Relaxed crystal structures

TlTaWMoSe6 (P-6), relaxed in r2SCAN+rVV10:
{"group": "P-6", "cell": {"a": 5.837, "c": 8.397}, "sites": [["Ta", "1a", 0, 0, 0], ["Tl", "1b", 0, 0, 0.5], ["W", "1c", "1/3", "2/3", 0], ["Mo", "1e", "2/3", "1/3", 0], ["Se", "6l", 0.3403, -0.0006, 0.1967]]}

LaTa3W3MoSe14 (P-6), relaxed in r2SCAN+rVV10:
{"group": "P-6", "cell": {"a": 8.95, "c": 7.418}, "sites": [["Mo", "1a", 0, 0, 0], ["Ta", "3j", 0.1407, 0.4248, 0], ["W", "3j", 0.4317, 0.2783, 0], ["La", "1d", "1/3", "2/3", 0.5], ["Se", "2i", "2/3", "1/3", 0.2246], ["Se", "6l", 0.8119, 0.7637, 0.2251], ["Se", "6l", 0.5336, 0.918, 0.2217]]}

KTaWMoSe6 (P-6), no spin, relaxed in r2SCAN+rVV10:
{"group": "P-6", "cell": {"a": 5.838, "c": 8.485}, "sites": [["Ta", "1a", 0, 0, 0], ["K", "1b", 0, 0, 0.5], ["W", "1c", "1/3", "2/3", 0], ["Mo", "1e", "2/3", "1/3", 0], ["Se", "6l", 0.34, -0.0007, 0.1945]]}

LaTa3W3MoS14 (P-6), relaxed in r2SCAN+rVV10:
{"group": "P-6", "cell": {"a": 8.584, "c": 7.112}, "sites": [["Mo", "1a", 0, 0, 0], ["Ta", "3j", 0.1404, 0.4247, 0], ["W", "3j", 0.4308, 0.2794, 0], ["La", "1d", "1/3", "2/3", 0.5], ["S", "2i", "2/3", "1/3", 0.2187], ["S", "6l", 0.8123, 0.7631, 0.2204], ["S", "6l", 0.533, 0.9169, 0.2183]]}

LaNb3W3MoS14 (P-6), relaxed in r2SCAN+rVV10:
{"group": "P-6", "cell": {"a": 8.604, "c": 7.096}, "sites": [["Mo", "1a", 0, 0, 0], ["Nb", "3j", 0.1398, 0.4237, 0], ["W", "3j", 0.4303, 0.2802, 0], ["La", "1d", "1/3", "2/3", 0.5], ["S", "2i", "2/3", "1/3", 0.2182], ["S", "6l", 0.8144, 0.7633, 0.2206], ["S", "6l", 0.5331, 0.9175, 0.2193]]}

LaTa3W3MoS14 (P63/m), relaxed in r2SCAN+rVV10:
{"group": "P6_3/m", "cell": {"a": 8.597, "c": 14.039}, "sites": [["La", "2b", 0, 0, 0], ["Mo", "2d", "2/3", "1/3", 0.25], ["Ta", "6h", 0.8071, 0.7581, 0.25], ["W", "6h", 0.0976, 0.6117, 0.25], ["S", "4f", "1/3", "2/3", 0.139], ["S", "12i", 0.4786, 0.0967, 0.1383], ["S", "12i", 0.2012, 0.2522, 0.1399]]}

LaTa3W3MoS14 (P-6), no spin, relaxed in r2SCAN+rVV10:
{"group": "P-6", "cell": {"a": 8.592, "c": 7.238}, "sites": [["Mo", "1a", 0, 0, 0], ["Ta", "3j", 0.1466, 0.4338, 0], ["W", "3j", 0.4342, 0.2908, 0], ["La", "1b", 0, 0, 0.5], ["S", "2i", "2/3", "1/3", 0.2138], ["S", "6l", 0.8076, 0.7547, 0.2106], ["S", "6l", 0.5271, 0.9087, 0.2199]]}

LaTa3W3MoS14 (Pm), no spin, relaxed in r2SCAN+rVV10:
{"group": "Pm", "cell": {"a": 8.562, "b": 7.27, "c": 8.577, "beta": 119.89}, "sites": [["Ta", "1a", 0, 0, 0], ["Ta", "1a", 0.2857, 0, 0.8521], ["Ta", "1a", 0.7085, 0, 0.1418], ["Mo", "1a", 0.1486, 0, 0.4337], ["W", "1a", 0.5687, 0, 0.7124], ["W", "1a", 0.4347, 0, 0.2962], ["W", "1a", 0.8606, 0, 0.5686], ["La", "1b", -0.0003, 0.5, 0.0011], ["S", "2c", 0.6677, 0.2154, 0.3375], ["S", "2c", 0.8044, 0.211, 0.7529], ["S", "2c", 0.2484, 0.2132, 0.0549], ["S", "2c", 0.9541, 0.2136, 0.1983], ["S", "2c", 0.5245, 0.2185, 0.9005], ["S", "2c", 0.0941, 0.2163, 0.6168], ["S", "2c", 0.3828, 0.2142, 0.4791]]}

LaTa3W2MoS12 (P21/m), relaxed in r2SCAN+rVV10:
{"group": "P2_1/m", "cell": {"a": 9.756, "b": 14.557, "c": 6.511, "beta": 119.99}, "sites": [["La", "2a", 0, 0, 0], ["Ta", "2e", -0.0019, 0.25, -0.0002], ["Ta", "2e", 0.3345, 0.25, -0.0054], ["Ta", "2e", 0.6612, 0.25, -0.0034], ["Mo", "2e", 0.0053, 0.25, 0.5048], ["W", "2e", 0.3342, 0.25, 0.5089], ["W", "2e", 0.6608, 0.25, 0.4992], ["S", "4f", 0.2278, 0.1438, 0.1759], ["S", "4f", 0.5556, 0.1412, 0.1722], ["S", "4f", 0.8869, 0.1431, 0.1742], ["S", "4f", 0.2224, 0.1411, 0.6653], ["S", "4f", 0.5527, 0.1423, 0.6646], ["S", "4f", 0.883, 0.1451, 0.6564]]}

LaHfTaW2MoS10 (P21/m), relaxed in r2SCAN+rVV10:
{"group": "P2_1/m", "cell": {"a": 8.647, "b": 14.519, "c": 5.679, "beta": 109.1}, "sites": [["La", "2a", 0, 0, 0], ["Hf", "2e", 0.0034, 0.25, -0.0067], ["Ta", "2e", 0.4129, 0.25, 0.1954], ["Mo", "2e", 0.8008, 0.25, 0.4005], ["W", "2e", 0.2096, 0.25, 0.6034], ["W", "2e", 0.5966, 0.25, 0.7861], ["S", "4f", 0.214, 0.1417, 0.2762], ["S", "4f", 0.6076, 0.1419, 0.4683], ["S", "4f", 0.0062, 0.1415, 0.6467], ["S", "4f", 0.4049, 0.1423, 0.8594], ["S", "4f", 0.7898, 0.1437, 0.0622]]}

YTa3W2MoS12 (P21/m), no spin, relaxed in r2SCAN+rVV10:
{"group": "P2_1/m", "cell": {"a": 9.761, "b": 13.668, "c": 6.511, "beta": 120}, "sites": [["Y", "2a", 0, 0, 0], ["Ta", "2e", -0.002, 0.25, -0.001], ["Ta", "2e", 0.3345, 0.25, -0.0066], ["Ta", "2e", 0.661, 0.25, -0.0047], ["Mo", "2e", 0.0063, 0.25, 0.5047], ["W", "2e", 0.334, 0.25, 0.5081], ["W", "2e", 0.6606, 0.25, 0.4989], ["S", "4f", 0.228, 0.1366, 0.1746], ["S", "4f", 0.5556, 0.1342, 0.1713], ["S", "4f", 0.8866, 0.1359, 0.1734], ["S", "4f", 0.2229, 0.1341, 0.6647], ["S", "4f", 0.5524, 0.1353, 0.6636], ["S", "4f", 0.8831, 0.138, 0.6557]]}

LaTa3W2MoS12 (P3), relaxed in r2SCAN+rVV10:
{"group": "P3", "cell": {"a": 5.642, "c": 13.511}, "sites": [["La", "1a", 0, 0, 0.0093], ["Ta", "1a", 0, 0, 0.2733], ["Ta", "1b", "1/3", "2/3", 0.2754], ["Mo", "1c", "2/3", "1/3", 0.2716], ["Ta", "1a", 0, 0, 0.7285], ["W", "1b", "1/3", "2/3", 0.7286], ["W", "1c", "2/3", "1/3", 0.7284], ["S", "3d", 0.3435, 0.0027, 0.1562], ["S", "3d", 0.3364, 0.0041, 0.3888], ["S", "3d", 0.6567, 0.0002, 0.8434], ["S", "3d", 0.6616, -0.0003, 0.614]]}

LaTa3W2MoS12 (P-1), relaxed in r2SCAN+rVV10:
{"group": "P-1", "cell": {"a": 9.752, "b": 14.985, "c": 6.512, "alpha": 83.6, "beta": 119.99, "gamma": 102.83}, "sites": [["La", "1a", 0, 0, 0], ["La", "1e", 0.5, 0.5, 0], ["Ta", "2i", 0.0797, 0.25, -0.0039], ["Ta", "2i", 0.4187, 0.2497, 0.9961], ["Ta", "2i", 0.7492, 0.2506, 0.9939], ["Mo", "2i", 0.0845, 0.2497, 0.5002], ["W", "2i", 0.421, 0.2493, 0.506], ["W", "2i", 0.7495, 0.2509, 0.5027], ["S", "2i", 0.276, 0.1439, 0.1742], ["S", "2i", 0.6054, 0.1434, 0.1717], ["S", "2i", 0.9341, 0.1423, 0.1723], ["S", "2i", 0.2701, 0.1427, 0.664], ["S", "2i", 0.6024, 0.1426, 0.6633], ["S", "2i", 0.9314, 0.1443, 0.6557], ["S", "2i", 0.6825, 0.358, 0.1744], ["S", "2i", 0.01, 0.3575, 0.1691], ["S", "2i", 0.3417, 0.3553, 0.1739], ["S", "2i", 0.6749, 0.3582, 0.6626], ["S", "2i", 0.0073, 0.3563, 0.6629], ["S", "2i", 0.3391, 0.3559, 0.6555]]}
